Relaxed structures from a DFT study of F on O's site in amorphous In-Ga-Zn oxide (In:Ga:Zn = 2:1:1)

They can include metastable forms and reference structures, such as a clean host or a free molecule. Learned potentials proposed many of the starting structures, and made any amorphous part.

A periodic cell (FGa18In36O98Zn18, charge +1), relaxed in r2SCAN:
171
Lattice="12.9428 0 0 0 12.9428 0 0 0 12.9428" pbc="T T T"
O 8.77 11.626 0.012
O 9.162 3.979 0.143
O 7.008 8.894 0.146
O 1.843 2.684 0.2
O 2.397 12.529 0.428
In 12.33 9.296 0.533
O 10.09 0.999 0.606
O 10.005 8.699 0.7
Zn 5.496 10.072 0.719
In 3.616 1.357 0.812
O 12.238 2.986 0.878
In 1.365 6.345 0.898
Zn 7.028 7.137 0.851
Zn 8.499 9.937 0.93
In 4.973 4.934 1.085
O 3.665 9.521 1.247
O 11.178 11.267 1.341
O 6.093 11.749 1.391
Zn 2.622 11.187 1.782
Ga 0.898 2.911 1.932
Ga 8.737 4.556 1.893
Zn 9.39 12.354 1.94
In 7.095 2.046 1.983
O 10.734 5.191 2.05
O 12.44 7.71 1.967
O 0.82 10.299 2.004
O 5.501 6.865 2.053
In 10.814 2.115 2.165
O 6.752 4.194 2.212
O 8.301 6.388 2.203
In 10.291 7.255 2.235
O 0.983 4.754 2.283
O 5.085 1.708 2.364
O 2.393 2.045 2.703
Ga 12.407 11.54 2.655
O 8.994 2.925 2.793
O 3.776 4.708 2.759
O 2.284 7.089 2.783
O 8.447 10.619 2.826
O 7.816 0.302 2.908
In 4.156 8.2 2.972
O 0.354 0.089 3.146
Ga 6.762 11.573 3.085
Zn 12.114 4.691 3.348
In 0.933 8.659 3.277
O 10.569 0.378 3.396
O 5.492 9.839 3.434
O 3.114 12.118 3.407
O 12.42 2.75 3.459
Ga 2.197 5.335 3.56
In 6.481 5.839 3.669
Ga 2.042 0.588 3.788
In 4.303 3.019 3.783
O 11.707 10.495 3.974
O 10.125 7.817 4.266
In 9.647 10.066 4.503
In 8.863 0.944 4.628
O 0.05 5.777 4.642
O 2.812 9.235 4.569
O 5.063 7.178 4.685
In 12.153 0.991 4.795
In 4.167 10.972 4.823
O 6.074 12.089 4.769
Zn 6.204 8.735 4.941
O 5.476 4.429 5.046
O 2.597 4.492 5.117
O 7.918 5.585 5.243
Zn 11.712 7.305 5.192
O 0.253 8.597 5.161
O 7.285 2.246 5.271
O 1.308 1.372 5.371
O 4.081 1.773 5.407
Zn 5.831 0.946 5.515
O 7.96 9.173 5.484
O 8.849 11.946 5.619
Zn 8.748 7.333 5.683
Ga 12.49 10.351 5.741
O 10.438 1.699 5.793
Ga 7.087 3.986 5.903
O 12.6 12.207 6.07
In 4.141 5.817 6.17
Ga 2.1 8.658 6.256
O 5.407 9.92 6.349
Ga 0.629 5.692 6.411
O 10.819 9.847 6.366
O 3.097 11.924 6.364
In 2.498 2.814 6.455
O 2.165 6.789 6.47
In 7.179 11.022 6.64
Zn 1.389 12.724 6.619
O 12.061 6.702 7.024
Zn 10.217 11.517 7.033
O 0.841 9.826 7.144
O 5.918 12.89 7.381
Ga 9.98 1.661 7.549
O 0.896 4.212 7.521
O 5.352 6.947 7.502
O 3.678 4.228 7.616
O 8.885 7.551 7.642
O 6.877 4.332 7.729
Ga 4.059 12.747 7.688
Ga 5.034 8.783 7.816
O 3.226 8.975 7.779
O 2.707 1.182 7.915
Zn 12.587 8.353 7.896
O 8.194 1.751 8.055
O 10.444 0.004 8.231
O 8.679 10.797 8.234
O 10.435 3.257 8.266
In 7.228 6.437 8.334
Zn 5.211 3.668 8.647
Zn 10.556 6.493 8.702
Ga 6.781 0.875 8.812
Zn 2.286 4.908 8.805
Ga 9.131 9.071 8.754
O 6.478 9.22 8.819
O 0.041 1.704 8.858
Zn 8.547 3.622 8.856
O 10.952 8.653 8.983
In 2.071 10.292 8.966
O 3.832 11.546 9.022
In 12.226 3.738 9.146
O 8.948 5.502 9.349
O 5.391 1.889 9.404
O 0.258 11.472 9.374
Ga 1.797 1.538 9.483
O 12.134 5.753 9.602
O 0.826 8.559 9.574
In 11.927 0.153 9.676
Zn 8.995 12.246 9.665
O 1.541 3.205 10.332
O 6.66 6.75 10.3
In 12.22 9.828 10.293
O 7.27 12.809 10.268
O 2.424 5.912 10.366
O 4.691 4.255 10.48
O 8.708 8.804 10.605
F 10.456 11.012 10.569
O 7.79 3.287 10.716
O 2.288 0.392 10.778
O 10.102 0.561 10.812
In 0.501 6.846 10.82
In 6.539 9.004 10.887
In 4.088 12.098 10.985
In 4.734 6.252 11.065
O 11.316 3.295 11.179
O 4.514 8.267 11.188
O 2.439 10.686 11.197
In 8.04 5.338 11.327
In 5.856 2.507 11.427
O 11.726 8.272 11.647
O 12.696 0.406 11.736
O 5.628 10.815 11.726
In 2.834 4.088 11.756
Ga 9.9 8.082 11.82
In 9.26 2.167 11.918
Ga 1.254 12.131 11.896
In 0.113 2.426 11.971
O 4.941 0.627 12.147
O 12.74 10.859 12.123
O 9.696 6.317 12.158
In 2.981 9 12.262
O 0.166 5.422 12.402
In 6.888 12.477 12.445
In 10.843 12.274 12.46
O 6.356 5.682 12.611
O 1.231 8.061 12.646
In 11.139 4.815 12.756
O 7.337 1.627 12.86
O 4.483 3.182 12.912
O 3.303 5.809 12.931

A periodic cell (FGa18In36O98Zn18, charge +1), relaxed in HSE06:
171
Lattice="12.9428 0 0 0 12.9428 0 0 0 12.9428" pbc="T T T"
O 8.765 11.642 0.024
O 9.188 3.968 0.14
O 1.85 2.691 0.182
O 7.006 8.897 0.157
O 2.409 12.529 0.421
In 12.335 9.288 0.538
O 10.096 1.008 0.61
O 9.989 8.678 0.713
Zn 5.495 10.08 0.726
In 3.622 1.359 0.792
O 12.252 2.976 0.874
In 1.386 6.325 0.881
Zn 7.024 7.135 0.86
Zn 8.504 9.947 0.937
In 4.992 4.915 1.066
O 3.663 9.518 1.246
O 11.183 11.268 1.333
O 6.107 11.751 1.394
Zn 2.614 11.186 1.784
Ga 0.905 2.915 1.919
Ga 8.751 4.562 1.878
Zn 9.39 12.37 1.948
In 7.108 2.052 1.969
O 10.744 5.204 2.037
O 12.432 7.734 1.979
O 0.816 10.286 2.025
O 5.494 6.846 2.055
In 10.817 2.128 2.159
O 6.759 4.189 2.198
O 8.309 6.381 2.199
In 10.295 7.254 2.249
O 5.098 1.715 2.333
O 1.003 4.754 2.285
O 2.394 2.034 2.673
O 3.807 4.667 2.737
Ga 12.402 11.524 2.655
O 9.001 2.937 2.774
O 2.3 7.077 2.769
O 8.449 10.642 2.837
O 7.813 0.328 2.923
In 4.165 8.196 2.968
O 0.339 0.081 3.137
Ga 6.774 11.6 3.087
Zn 12.123 4.687 3.35
In 0.948 8.635 3.273
O 10.558 0.411 3.397
O 12.42 2.745 3.446
O 5.47 9.834 3.437
O 3.096 12.114 3.414
Ga 2.254 5.317 3.522
In 6.475 5.823 3.657
Ga 2.024 0.59 3.757
In 4.336 2.998 3.768
O 11.669 10.531 3.986
O 10.118 7.83 4.267
In 9.64 10.07 4.51
In 8.87 0.95 4.637
O 2.819 9.223 4.572
O 12.931 5.785 4.664
O 5.066 7.166 4.671
In 12.154 0.991 4.782
In 4.164 10.97 4.812
O 6.066 12.086 4.764
Zn 6.184 8.743 4.945
O 5.477 4.428 5.032
O 2.598 4.521 5.107
O 0.25 8.632 5.141
O 7.905 5.59 5.226
Zn 11.712 7.327 5.2
O 1.321 1.394 5.342
O 7.3 2.248 5.287
O 4.1 1.804 5.407
Zn 5.84 0.945 5.532
O 7.95 9.185 5.469
O 8.832 11.954 5.626
Zn 8.736 7.342 5.682
Ga 12.485 10.371 5.735
O 10.449 1.668 5.807
Ga 7.085 3.995 5.894
O 12.636 12.219 6.042
In 4.137 5.826 6.16
Ga 2.095 8.665 6.259
O 3.119 11.934 6.347
In 2.51 2.831 6.433
Ga 0.616 5.705 6.408
O 5.411 9.927 6.363
O 10.824 9.863 6.369
O 2.156 6.798 6.467
In 7.178 11.019 6.626
Zn 1.418 12.754 6.586
O 12.06 6.725 7.038
O 0.836 9.826 7.145
Zn 10.184 11.509 7.05
O 5.91 12.893 7.393
O 0.895 4.219 7.509
O 5.352 6.955 7.481
Ga 9.989 1.649 7.561
O 3.679 4.238 7.6
O 8.842 7.566 7.645
O 6.88 4.339 7.717
Ga 4.054 12.739 7.691
Ga 5.025 8.784 7.822
O 3.218 8.987 7.786
O 2.704 1.19 7.902
Zn 12.562 8.383 7.901
O 8.206 1.74 8.069
O 8.652 10.785 8.239
O 10.446 3.243 8.271
In 7.215 6.435 8.332
O 10.453 12.936 8.251
Zn 5.209 3.679 8.643
Zn 10.564 6.492 8.712
Ga 6.785 0.874 8.816
Zn 2.281 4.906 8.797
Ga 9.105 9.063 8.774
O 0.036 1.7 8.891
Zn 8.552 3.62 8.854
O 6.441 9.208 8.858
O 10.928 8.653 9.003
In 2.05 10.283 8.975
O 3.792 11.559 9.029
In 12.225 3.731 9.152
O 8.941 5.505 9.333
O 5.414 1.905 9.407
O 0.236 11.452 9.397
Ga 1.8 1.53 9.478
O 12.146 5.738 9.603
O 0.805 8.561 9.591
In 11.933 0.145 9.692
Zn 9.001 12.246 9.681
O 1.562 3.188 10.332
O 6.649 6.729 10.291
In 12.206 9.819 10.317
O 7.278 12.817 10.272
O 2.413 5.902 10.368
O 4.691 4.264 10.478
O 8.691 8.792 10.624
F 10.447 11.008 10.601
O 7.8 3.291 10.729
O 2.277 0.372 10.766
O 10.116 0.565 10.83
In 0.503 6.836 10.816
In 6.526 8.997 10.908
In 4.078 12.085 10.989
In 4.742 6.243 11.079
O 11.35 3.296 11.182
O 2.445 10.671 11.202
In 8.038 5.343 11.305
O 4.524 8.242 11.251
In 5.867 2.497 11.419
O 12.698 0.397 11.747
In 2.85 4.074 11.737
O 11.715 8.278 11.666
O 5.625 10.819 11.727
Ga 9.892 8.073 11.835
In 9.257 2.161 11.928
Ga 1.255 12.121 11.898
In 0.122 2.41 11.97
O 4.939 0.619 12.13
O 9.695 6.301 12.128
O 12.751 10.847 12.136
In 2.977 8.998 12.271
O 0.146 5.451 12.413
In 6.883 12.472 12.443
In 10.842 12.284 12.474
O 6.367 5.682 12.606
In 11.141 4.813 12.745
O 1.245 8.045 12.652
O 7.336 1.619 12.855
O 4.497 3.172 12.888
O 3.307 5.771 12.93

A periodic cell (FGa18In36O98Zn18, charge -1), relaxed in r2SCAN:
171
Lattice="12.9428 0 0 0 12.9428 0 0 0 12.9428" pbc="T T T"
O 9.17 3.988 0.145
O 1.851 2.64 0.22
O 7 8.909 0.162
O 8.726 11.707 0.154
In 12.354 9.314 0.484
O 2.446 12.527 0.533
O 10.147 1.024 0.58
O 9.999 8.706 0.673
Zn 5.492 10.093 0.729
In 3.645 1.338 0.833
O 12.266 2.991 0.849
Zn 7.02 7.146 0.85
In 1.39 6.327 0.857
Zn 8.513 9.953 0.918
In 4.974 4.934 1.064
O 3.658 9.526 1.246
O 11.219 11.274 1.303
O 6.03 11.779 1.425
Ga 0.911 2.897 1.921
Ga 8.741 4.567 1.882
O 12.429 7.724 1.927
Zn 2.645 11.173 1.867
Zn 9.397 12.389 1.941
In 7.104 2.059 1.991
O 5.485 6.871 2.045
O 0.84 10.3 2.024
In 10.826 2.138 2.147
O 10.74 5.198 2.053
O 6.754 4.204 2.209
O 8.302 6.399 2.191
In 10.294 7.267 2.206
O 0.986 4.751 2.27
O 5.094 1.724 2.381
O 3.778 4.726 2.745
Ga 12.415 11.535 2.652
O 2.378 2.044 2.77
O 9.005 2.94 2.793
O 2.277 7.084 2.768
O 8.42 10.614 2.83
O 7.811 0.318 2.93
In 4.141 8.209 2.973
Ga 6.755 11.588 3.09
O 0.376 0.064 3.192
Zn 12.121 4.69 3.341
In 0.909 8.637 3.254
O 10.564 0.39 3.379
O 12.429 2.745 3.45
O 5.462 9.838 3.452
O 3.135 12.139 3.454
Ga 2.19 5.332 3.555
In 6.453 5.832 3.66
In 4.265 3.031 3.783
Ga 2.056 0.59 3.892
O 11.666 10.435 3.909
O 10.11 7.792 4.253
In 9.614 10.053 4.488
In 8.871 0.953 4.644
O 2.792 9.244 4.575
O 0.034 5.766 4.654
O 5.045 7.175 4.679
In 12.15 0.988 4.799
O 6.078 12.088 4.776
Zn 6.181 8.735 4.95
In 4.157 10.981 4.868
O 5.453 4.428 5.045
O 2.595 4.465 5.101
O 0.235 8.579 5.138
O 7.898 5.569 5.217
Zn 11.684 7.293 5.211
O 7.274 2.252 5.255
O 4.054 1.757 5.378
Zn 5.818 0.953 5.504
O 1.282 1.304 5.491
O 7.936 9.178 5.473
O 8.847 11.941 5.612
Zn 8.717 7.323 5.655
Ga 12.438 10.312 5.68
O 10.443 1.731 5.789
Ga 7.065 3.983 5.901
O 12.475 12.156 5.99
In 4.113 5.821 6.177
Ga 2.054 8.669 6.252
O 10.784 9.803 6.344
Ga 0.616 5.699 6.432
O 2.15 6.801 6.432
O 5.41 9.929 6.362
O 3.1 11.999 6.362
In 2.494 2.798 6.491
In 7.17 11.057 6.648
Zn 1.261 12.564 6.748
O 12.076 6.737 7.041
Zn 10.221 11.501 7.018
O 0.791 9.857 7.118
O 5.956 12.928 7.363
O 0.879 4.194 7.504
O 5.314 6.976 7.483
Ga 10.026 1.686 7.572
O 3.669 4.271 7.62
O 8.778 7.53 7.592
O 6.839 4.322 7.723
Ga 4.058 12.831 7.69
Ga 5.013 8.805 7.821
O 3.199 9.011 7.764
Zn 12.525 8.418 7.93
O 8.224 1.781 8.047
O 3.001 1.431 8.056
O 10.436 0.01 8.186
O 10.438 3.32 8.235
In 7.169 6.411 8.328
O 8.688 10.773 8.256
Zn 5.15 3.598 8.647
Ga 9.032 9.008 8.738
O 1.196 12.33 8.691
Ga 6.853 0.851 8.819
Zn 8.54 3.634 8.848
Zn 10.553 6.482 8.768
O 6.458 9.209 8.835
Zn 2.233 4.796 8.865
In 2.125 10.403 8.924
O 12.883 1.678 8.979
O 10.85 8.56 8.993
O 4.019 11.557 8.99
In 12.229 3.703 9.18
O 8.921 5.519 9.347
Ga 1.737 1.257 9.409
O 5.505 1.888 9.452
In 12.081 12.749 9.494
O 12.162 5.741 9.604
O 0.768 8.73 9.585
Zn 9.063 12.152 9.739
In 12.062 10.016 10.223
O 1.515 3.166 10.311
O 2.409 5.953 10.329
O 6.557 6.691 10.277
O 7.307 12.759 10.268
O 4.655 4.221 10.487
O 8.609 8.633 10.566
O 7.828 3.305 10.724
O 10.132 0.479 10.801
In 0.486 6.938 10.788
O 2.404 0.518 10.948
In 6.493 8.981 10.905
In 4.164 12.166 10.93
In 4.621 6.244 11.022
F 10.109 10.698 11.1
O 2.482 10.779 11.14
O 11.28 3.289 11.2
O 4.481 8.268 11.225
In 8.034 5.367 11.326
In 5.904 2.522 11.45
O 11.732 8.354 11.58
O 12.757 0.37 11.722
In 2.834 3.984 11.734
O 5.63 10.816 11.742
Ga 9.913 8.115 11.776
In 9.313 2.154 11.879
In 0.12 2.382 11.91
Ga 1.343 12.196 11.994
O 9.722 6.336 12.13
O 12.883 10.855 12.121
O 5.002 0.631 12.178
In 2.954 9.103 12.239
O 0.138 5.49 12.376
In 10.899 12.293 12.434
In 6.894 12.49 12.473
O 6.36 5.692 12.613
O 1.26 8.07 12.639
In 11.145 4.818 12.745
O 7.379 1.65 12.874
O 4.506 3.161 12.928
O 3.288 5.735 12.892

A periodic cell (FGa18In36O98Zn18, charge -1), relaxed in HSE06:
171
Lattice="12.9428 0 0 0 12.9428 0 0 0 12.9428" pbc="T T T"
O 9.204 3.976 0.149
O 1.867 2.632 0.213
O 6.996 8.915 0.178
O 8.717 11.721 0.164
In 12.359 9.308 0.491
O 2.474 12.52 0.525
O 10.146 1.032 0.592
O 9.977 8.679 0.684
Zn 5.49 10.102 0.74
In 3.662 1.334 0.814
O 12.287 2.978 0.848
In 1.411 6.304 0.838
Zn 7.022 7.146 0.858
Zn 8.517 9.962 0.926
In 5.004 4.918 1.032
O 3.654 9.523 1.243
O 11.23 11.27 1.283
O 6.041 11.786 1.429
Ga 0.922 2.894 1.914
Ga 8.762 4.576 1.871
O 12.42 7.751 1.94
Zn 2.635 11.169 1.872
Zn 9.393 12.409 1.944
In 7.122 2.071 1.973
O 10.756 5.214 2.041
O 5.48 6.852 2.045
In 10.832 2.15 2.142
O 0.836 10.286 2.054
O 6.766 4.201 2.191
O 8.314 6.393 2.187
In 10.299 7.268 2.225
O 1.011 4.75 2.276
O 5.111 1.726 2.351
Ga 12.408 11.521 2.648
O 3.826 4.678 2.715
O 2.386 2.037 2.757
O 9.017 2.954 2.78
O 2.293 7.068 2.753
O 8.421 10.645 2.839
O 7.81 0.351 2.944
In 4.147 8.203 2.965
Ga 6.769 11.625 3.089
O 0.357 0.063 3.17
Zn 12.131 4.681 3.346
In 0.921 8.61 3.255
O 10.554 0.42 3.382
O 12.432 2.737 3.439
Ga 2.272 5.307 3.503
O 5.428 9.831 3.455
O 3.111 12.132 3.466
In 6.439 5.813 3.647
In 4.297 3 3.768
Ga 2.029 0.587 3.864
O 11.625 10.469 3.915
O 10.094 7.812 4.256
In 9.601 10.063 4.492
O 2.788 9.229 4.58
In 8.882 0.965 4.653
O 12.872 5.765 4.7
O 5.038 7.16 4.663
In 12.152 0.986 4.787
O 6.067 12.085 4.77
In 4.15 10.977 4.86
O 5.452 4.425 5.029
Zn 6.152 8.741 4.953
O 2.597 4.494 5.084
O 0.219 8.603 5.12
O 7.878 5.581 5.199
Zn 11.666 7.309 5.231
O 7.293 2.258 5.271
O 4.084 1.792 5.392
O 7.917 9.198 5.447
Zn 5.835 0.952 5.522
O 1.294 1.321 5.466
O 8.827 11.955 5.62
Zn 8.694 7.342 5.651
Ga 12.426 10.327 5.67
O 10.457 1.703 5.806
Ga 7.06 3.994 5.889
O 12.517 12.163 5.953
In 4.098 5.829 6.167
Ga 2.039 8.67 6.254
O 10.78 9.822 6.343
Ga 0.587 5.707 6.438
O 2.127 6.804 6.434
O 5.408 9.935 6.373
O 3.124 12.008 6.352
In 2.505 2.81 6.471
In 7.163 11.054 6.63
Zn 1.285 12.573 6.729
Zn 10.176 11.491 7.04
O 12.065 6.759 7.071
O 0.779 9.851 7.115
O 5.956 12.928 7.37
O 0.879 4.197 7.498
O 5.302 6.984 7.461
Ga 10.038 1.671 7.588
O 3.667 4.278 7.603
O 8.712 7.566 7.587
O 6.844 4.332 7.708
Ga 4.057 12.834 7.692
Ga 4.996 8.807 7.826
O 3.185 9.023 7.767
Zn 12.501 8.448 7.941
O 2.988 1.432 8.042
O 8.239 1.773 8.061
O 10.457 3.3 8.249
O 10.449 12.94 8.204
In 7.151 6.413 8.316
O 8.652 10.763 8.26
Zn 5.153 3.616 8.639
O 1.2 12.325 8.671
Ga 6.858 0.852 8.819
Zn 8.553 3.637 8.844
Zn 10.578 6.478 8.785
Ga 9.009 9.003 8.759
Zn 2.23 4.797 8.86
O 6.405 9.199 8.88
In 2.113 10.407 8.923
O 12.882 1.661 9.033
O 10.824 8.559 9.012
O 4 11.576 8.998
In 12.235 3.687 9.199
O 8.919 5.531 9.317
Ga 1.74 1.239 9.405
O 5.526 1.908 9.445
In 12.095 12.719 9.5
O 12.186 5.721 9.615
O 0.752 8.736 9.599
Zn 9.067 12.161 9.756
O 1.524 3.157 10.325
O 2.412 5.964 10.321
O 6.536 6.661 10.255
In 12.064 10.015 10.255
O 7.31 12.771 10.27
O 4.647 4.225 10.483
O 8.59 8.633 10.589
O 7.84 3.319 10.735
O 10.128 0.497 10.824
In 0.494 6.935 10.787
O 2.395 0.492 10.94
In 6.479 8.978 10.929
In 4.16 12.149 10.936
In 4.607 6.237 11.013
F 10.101 10.716 11.11
O 2.498 10.76 11.136
O 11.31 3.286 11.212
In 8.026 5.382 11.291
O 4.495 8.241 11.297
In 5.92 2.511 11.435
O 11.721 8.364 11.599
In 2.855 3.954 11.725
O 5.631 10.822 11.748
O 12.76 0.352 11.761
Ga 9.905 8.105 11.789
In 9.317 2.16 11.891
In 0.131 2.358 11.913
Ga 1.349 12.182 12.003
O 9.721 6.317 12.088
O 12.924 10.826 12.139
O 5.006 0.625 12.156
In 2.949 9.1 12.246
O 0.12 5.52 12.388
In 10.892 12.311 12.442
In 6.892 12.489 12.47
O 6.381 5.699 12.604
O 1.277 8.049 12.642
In 11.149 4.819 12.733
O 7.38 1.648 12.866
O 4.53 3.147 12.904
O 3.291 5.691 12.886
